Relaxed structures: P63mc BeO(10-10) on I4/mmm Bi2O2Se(112)

6 cells of BeO(10-10) on 2 of Bi2O2Se(112), with [1-210] along [1-10]; the film is strained by +2.3% and +2.2% in the plane and −0.9% along its normal. The learned potential PET-MAD placed the film on the substrate, for up to three pairs of terminations. DFT then relaxed up to 6 Å on each side of the interface, with the rest of the substrate held and the rest of the film rigid, and the same atoms of each slab alone.

The interface (84 Be, 36 Bi, 120 O and 18 Se atoms), relaxed in r2SCAN+rVV10:
258
Lattice="5.4935 0 0 0 13.4016 0 0 0 50.4" pbc="T T F"
Bi 2.745 0.804 6.648
Bi 2.745 7.505 6.648
Se 5.486 2.231 7.009
O 1.435 5.794 6.986
O 4.054 5.794 6.985
Se 5.486 8.931 7.009
O 1.435 12.495 6.986
O 4.054 12.495 6.985
Bi 2.744 4.15 7.62
Bi 2.744 10.851 7.62
Bi 5.492 6.309 8.572
Bi 5.492 13.009 8.572
Se 2.746 1.183 9.373
O 1.396 4.517 9.391
O 4.093 4.517 9.388
Se 2.746 7.884 9.373
O 1.396 11.218 9.391
O 4.093 11.218 9.388
Bi 0.001 2.854 10.075
Bi 0.001 9.555 10.075
Bi 2.747 5.119 11.17
Bi 2.747 11.819 11.17
Se 0 0.055 11.905
O 1.373 3.405 11.905
O 4.12 3.405 11.905
Se 0 6.756 11.905
O 1.373 10.106 11.905
O 4.12 10.106 11.905
Bi 2.747 1.692 12.641
Bi 2.747 8.393 12.641
Bi 0 3.993 13.675
Bi 0 10.693 13.675
O 1.373 2.279 14.411
O 4.12 2.279 14.411
Se 2.747 5.63 14.411
O 1.373 8.98 14.411
O 4.12 8.98 14.411
Se 2.747 12.33 14.411
Bi 0 0.566 15.147
Bi 0 7.267 15.147
Bi 2.747 2.867 16.181
Bi 2.747 9.568 16.181
O 1.373 1.153 16.916
O 4.12 1.153 16.916
Se 0 4.504 16.916
O 1.373 7.854 16.916
O 4.12 7.854 16.916
Se 0 11.204 16.916
Bi 2.747 6.141 17.652
Bi 2.747 12.842 17.652
Bi 0 1.741 18.686
Bi 0 8.441 18.686
O 1.373 0.027 19.422
O 4.12 0.027 19.422
Se 2.747 3.378 19.422
O 1.373 6.728 19.422
O 4.12 6.728 19.422
Se 2.747 10.079 19.422
Bi 0 5.015 20.157
Bi 0 11.716 20.157
Bi 2.747 0.615 21.191
Bi 2.747 7.316 21.191
Se 0 2.252 21.927
O 1.373 5.602 21.927
O 4.12 5.602 21.927
Se 0 8.953 21.927
O 1.373 12.303 21.927
O 4.12 12.303 21.927
Bi 2.736 3.915 22.527
Bi 2.787 10.679 22.741
Bi 5.481 6.235 23.708
Bi 0.056 12.806 23.917
O 1.377 4.506 24.306
O 4.073 4.528 24.313
Se 2.709 1.008 24.364
Se 2.752 7.949 24.427
O 4.147 11.114 24.723
O 1.469 11.178 24.708
Bi 5.446 2.788 25.069
Bi 0.159 9.472 25.51
Bi 2.699 4.927 26.009
O 3.998 3.3 26.641
Se 0.018 6.579 26.64
Bi 2.908 11.537 26.578
O 1.372 3.313 26.651
Se 5.444 0.132 26.808
Bi 2.686 1.671 27.057
Bi 2.92 7.951 27.241
O 1.555 9.783 27.347
O 4.195 9.789 27.379
Be 1.494 10.062 29.109
Be 4.305 10.061 29.127
O 1.558 11.626 29.291
O 4.269 11.622 29.307
O 1.562 2.577 29.394
O 4.279 2.579 29.387
O 1.564 7.103 29.392
O 4.248 7.113 29.4
Be 1.529 5.584 29.541
Be 4.3 5.586 29.514
Be 1.527 1.067 29.639
Be 4.326 1.063 29.552
Be 0.163 3.179 29.944
Be 0.162 7.743 29.939
O 0.16 9.395 29.873
O 2.903 9.378 29.872
Be 0.169 12.119 29.927
O 2.925 0.426 30.029
Be 2.931 3.174 30.009
O 0.167 4.897 29.982
O 2.917 4.893 29.954
Be 2.914 12.107 29.979
O 0.174 0.423 30.082
Be 2.906 7.721 30.085
Be 0.167 9.941 31.493
Be 2.911 9.939 31.498
Be 0.167 0.994 31.649
Be 2.927 0.991 31.638
O 0.173 2.673 31.609
O 2.92 2.671 31.622
Be 0.168 5.489 31.616
Be 2.917 5.482 31.622
O 0.167 7.147 31.591
O 2.913 7.141 31.627
O 0.171 11.598 31.572
O 2.915 11.597 31.586
O 1.548 0.437 32.336
O 4.29 0.435 32.341
Be 1.541 3.211 32.336
Be 4.297 3.212 32.337
O 1.544 4.912 32.312
O 4.289 4.913 32.313
Be 1.531 7.711 32.338
Be 4.298 7.712 32.337
O 1.539 9.377 32.284
O 4.288 9.377 32.282
Be 1.54 12.121 32.316
Be 4.294 12.119 32.316
Be 1.545 0.994 33.874
Be 4.292 0.994 33.874
O 1.546 2.672 33.885
O 4.293 2.672 33.885
Be 1.545 5.461 33.874
Be 4.292 5.461 33.874
O 1.546 7.139 33.885
O 4.293 7.139 33.885
Be 1.545 9.928 33.874
Be 4.292 9.928 33.874
O 1.546 11.606 33.885
O 4.293 11.606 33.885
O 0.172 0.439 34.632
O 2.919 0.439 34.632
Be 0.172 3.228 34.642
Be 2.919 3.228 34.642
O 0.172 4.906 34.632
O 2.919 4.906 34.632
Be 0.172 7.695 34.642
Be 2.919 7.695 34.642
O 0.172 9.373 34.632
O 2.919 9.373 34.632
Be 0.172 12.162 34.642
Be 2.919 12.162 34.642
Be 0.172 0.994 36.181
Be 2.919 0.994 36.181
O 0.172 2.672 36.192
O 2.919 2.672 36.192
Be 0.172 5.461 36.181
Be 2.919 5.461 36.181
O 0.172 7.139 36.192
O 2.919 7.139 36.192
Be 0.172 9.928 36.181
Be 2.919 9.928 36.181
O 0.172 11.606 36.192
O 2.919 11.606 36.192
O 1.546 0.439 36.939
O 4.292 0.439 36.939
Be 1.545 3.228 36.949
Be 4.292 3.228 36.949
O 1.546 4.906 36.939
O 4.292 4.906 36.939
Be 1.545 7.695 36.949
Be 4.292 7.695 36.949
O 1.546 9.373 36.939
O 4.292 9.373 36.939
Be 1.545 12.162 36.949
Be 4.292 12.162 36.949
Be 1.545 0.994 38.488
Be 4.292 0.994 38.488
O 1.546 2.672 38.499
O 4.293 2.672 38.499
Be 1.545 5.461 38.488
Be 4.292 5.461 38.488
O 1.546 7.139 38.499
O 4.293 7.139 38.499
Be 1.545 9.928 38.488
Be 4.292 9.928 38.488
O 1.546 11.606 38.499
O 4.293 11.606 38.499
O 0.172 0.439 39.246
O 2.919 0.439 39.246
O 0.172 4.906 39.246
O 2.919 4.906 39.246
O 0.172 9.373 39.246
O 2.919 9.373 39.246
Be 0.172 3.228 39.256
Be 2.919 3.228 39.256
Be 0.172 7.695 39.256
Be 2.919 7.695 39.256
Be 0.172 12.162 39.256
Be 2.919 12.162 39.256
Be 0.171 0.977 40.803
Be 2.918 0.977 40.803
O 0.172 2.67 40.811
O 2.919 2.67 40.811
Be 0.171 5.444 40.803
Be 2.918 5.444 40.803
O 0.172 7.137 40.811
O 2.919 7.137 40.811
Be 0.171 9.912 40.803
Be 2.918 9.912 40.803
O 0.172 11.604 40.811
O 2.919 11.604 40.811
O 1.545 0.431 41.529
O 4.291 0.431 41.529
Be 1.545 3.239 41.515
Be 4.292 3.239 41.515
O 1.545 4.899 41.529
O 4.291 4.899 41.529
Be 1.545 7.706 41.515
Be 4.292 7.706 41.515
O 1.545 9.366 41.529
O 4.291 9.366 41.529
Be 1.545 12.174 41.515
Be 4.292 12.174 41.515
O 1.545 2.67 43.146
O 4.292 2.67 43.146
O 1.545 7.137 43.146
O 4.292 7.137 43.146
O 1.545 11.604 43.146
O 4.292 11.604 43.146
Be 1.544 0.968 43.186
Be 4.291 0.968 43.186
Be 1.544 5.435 43.186
Be 4.291 5.435 43.186
Be 1.544 9.902 43.186
Be 4.291 9.902 43.186
Be 0.171 3.368 43.584
Be 2.918 3.368 43.584
Be 0.171 7.835 43.584
Be 2.918 7.835 43.584
Be 0.171 12.302 43.584
Be 2.918 12.302 43.584
O 0.171 0.398 43.783
O 2.917 0.398 43.783
O 0.171 4.866 43.783
O 2.917 4.866 43.783
O 0.171 9.333 43.783
O 2.917 9.333 43.783

The strained slab of P63mc BeO(10-10) alone (84 Be and 84 O atoms), relaxed in r2SCAN+rVV10:
168
Lattice="5.4935 0 0 0 13.4016 0 0 0 28" pbc="T T F"
O 1.552 2.637 6.773
O 4.299 2.637 6.774
O 1.552 7.104 6.773
O 4.299 7.104 6.774
O 1.552 11.571 6.773
O 4.299 11.571 6.774
Be 1.552 1.141 6.964
Be 4.299 1.141 6.964
Be 1.552 5.608 6.964
Be 4.299 5.608 6.964
Be 1.552 10.075 6.964
Be 4.299 10.075 6.964
O 0.179 0.444 7.408
O 2.926 0.444 7.408
Be 0.179 3.206 7.363
Be 2.925 3.206 7.363
O 0.179 4.911 7.408
O 2.926 4.911 7.408
Be 0.179 7.673 7.363
Be 2.926 7.673 7.363
O 0.179 9.379 7.408
O 2.926 9.379 7.408
Be 0.179 12.14 7.363
Be 2.925 12.141 7.363
Be 0.179 1.01 9.042
Be 2.926 1.009 9.042
O 0.179 2.67 9.032
O 2.926 2.669 9.032
Be 0.179 5.477 9.042
Be 2.926 5.476 9.042
O 0.179 7.137 9.032
O 2.926 7.137 9.032
Be 0.179 9.944 9.042
Be 2.926 9.944 9.042
O 0.179 11.604 9.032
O 2.926 11.604 9.032
O 1.552 0.443 9.751
O 4.299 0.443 9.751
Be 1.553 3.212 9.756
Be 4.299 3.212 9.757
O 1.552 4.91 9.751
O 4.299 4.91 9.751
Be 1.553 7.679 9.756
Be 4.299 7.679 9.757
O 1.552 9.377 9.751
O 4.299 9.378 9.751
Be 1.553 12.146 9.756
Be 4.299 12.146 9.757
Be 1.552 0.997 11.309
Be 4.299 0.997 11.309
O 1.553 2.675 11.319
O 4.3 2.675 11.319
Be 1.552 5.464 11.309
Be 4.299 5.464 11.309
O 1.553 7.142 11.319
O 4.3 7.142 11.319
Be 1.552 9.931 11.309
Be 4.299 9.931 11.309
O 1.553 11.61 11.319
O 4.3 11.61 11.319
O 0.179 0.442 12.067
O 2.926 0.442 12.067
Be 0.179 3.231 12.077
Be 2.926 3.231 12.077
O 0.179 4.909 12.067
O 2.926 4.909 12.067
Be 0.179 7.698 12.077
Be 2.926 7.698 12.077
O 0.179 9.376 12.067
O 2.926 9.376 12.067
Be 0.179 12.165 12.077
Be 2.926 12.165 12.077
Be 0.179 0.997 13.616
Be 2.926 0.997 13.616
O 0.18 2.675 13.626
O 2.926 2.675 13.626
Be 0.179 5.464 13.616
Be 2.926 5.464 13.616
O 0.18 7.142 13.626
O 2.926 7.142 13.626
Be 0.179 9.931 13.616
Be 2.926 9.931 13.616
O 0.18 11.61 13.626
O 2.926 11.61 13.626
O 1.553 0.442 14.374
O 4.3 0.442 14.374
Be 1.553 3.231 14.384
Be 4.299 3.231 14.384
O 1.553 4.909 14.374
O 4.3 4.909 14.374
Be 1.553 7.698 14.384
Be 4.299 7.698 14.384
O 1.553 9.376 14.374
O 4.3 9.376 14.374
Be 1.553 12.165 14.384
Be 4.299 12.165 14.384
Be 1.552 0.997 15.923
Be 4.299 0.997 15.923
O 1.553 2.675 15.933
O 4.3 2.675 15.933
Be 1.552 5.464 15.923
Be 4.299 5.464 15.923
O 1.553 7.142 15.933
O 4.3 7.142 15.933
Be 1.552 9.931 15.923
Be 4.299 9.931 15.923
O 1.553 11.61 15.933
O 4.3 11.61 15.933
O 0.179 0.442 16.681
O 2.926 0.442 16.681
Be 0.179 3.231 16.691
Be 2.926 3.231 16.691
O 0.179 4.909 16.681
O 2.926 4.909 16.681
Be 0.179 7.698 16.691
Be 2.926 7.698 16.691
O 0.179 9.376 16.681
O 2.926 9.376 16.681
Be 0.179 12.165 16.691
Be 2.926 12.165 16.691
Be 0.179 0.98 18.238
Be 2.925 0.98 18.238
O 0.179 2.673 18.246
O 2.926 2.673 18.246
Be 0.179 5.447 18.238
Be 2.925 5.447 18.238
O 0.179 7.14 18.246
O 2.926 7.14 18.246
Be 0.179 9.915 18.238
Be 2.925 9.915 18.238
O 0.179 11.607 18.246
O 2.926 11.607 18.246
O 1.552 0.434 18.964
O 4.299 0.434 18.964
Be 1.552 3.242 18.95
Be 4.299 3.242 18.95
O 1.552 4.902 18.964
O 4.299 4.902 18.964
Be 1.552 7.71 18.95
Be 4.299 7.71 18.95
O 1.552 9.369 18.964
O 4.299 9.369 18.964
Be 1.552 12.177 18.95
Be 4.299 12.177 18.95
Be 1.552 0.971 20.62
Be 4.298 0.971 20.62
O 1.552 2.673 20.581
O 4.299 2.673 20.581
Be 1.552 5.438 20.62
Be 4.298 5.438 20.62
O 1.552 7.14 20.581
O 4.299 7.14 20.581
Be 1.552 9.905 20.62
Be 4.298 9.905 20.62
O 1.552 11.607 20.581
O 4.299 11.607 20.581
Be 0.179 3.371 21.019
Be 2.925 3.371 21.019
Be 0.179 7.838 21.019
Be 2.925 7.838 21.019
Be 0.179 12.305 21.019
Be 2.925 12.305 21.019
O 0.178 0.401 21.218
O 2.925 0.401 21.218
O 0.178 4.869 21.218
O 2.925 4.869 21.218
O 0.178 9.336 21.218
O 2.925 9.336 21.218
